Relaxed structures: In2CAt2

In In2CAt2, every In atom was replaced by Y or La. Each began in the structure of In2CAt2, and the atoms and the lattice relaxed within its symmetry.

Y2CAt2 (P-3m1), relaxed in rev-vdW-DF2 (VASP):
{"group": "P-3m1", "cell": {"a": 3.888, "c": 10.711}, "sites": [["At", "2d", "1/3", "2/3", 0.6679], ["C", "1a", 0, 0, 0], ["Y", "2d", "1/3", "2/3", 0.121]]}

La2CAt2 (P-3m1), relaxed in rev-vdW-DF2 (VASP):
{"group": "P-3m1", "cell": {"a": 4.113, "c": 11.11}, "sites": [["At", "2d", "1/3", "2/3", 0.6584], ["C", "1a", 0, 0, 0], ["La", "2d", "1/3", "2/3", 0.1286]]}

Y2CAt2 (P-3m1), held on the lattice of In2CAt2, relaxed in r2SCAN+D3(BJ) (VASP):
{"group": "P-3m1", "cell": {"a": 3.803, "c": 10.5}, "sites": [["At", "2d", "1/3", "2/3", 0.6605], ["C", "1a", 0, 0, 0], ["Y", "2d", "1/3", "2/3", 0.1239]]}

Y2CAt2 (P-3m1), held on the lattice of In2CAt2, relaxed in rev-vdW-DF2 (VASP):
{"group": "P-3m1", "cell": {"a": 3.806, "c": 10.614}, "sites": [["At", "2d", "1/3", "2/3", 0.6624], ["C", "1a", 0, 0, 0], ["Y", "2d", "1/3", "2/3", 0.1227]]}
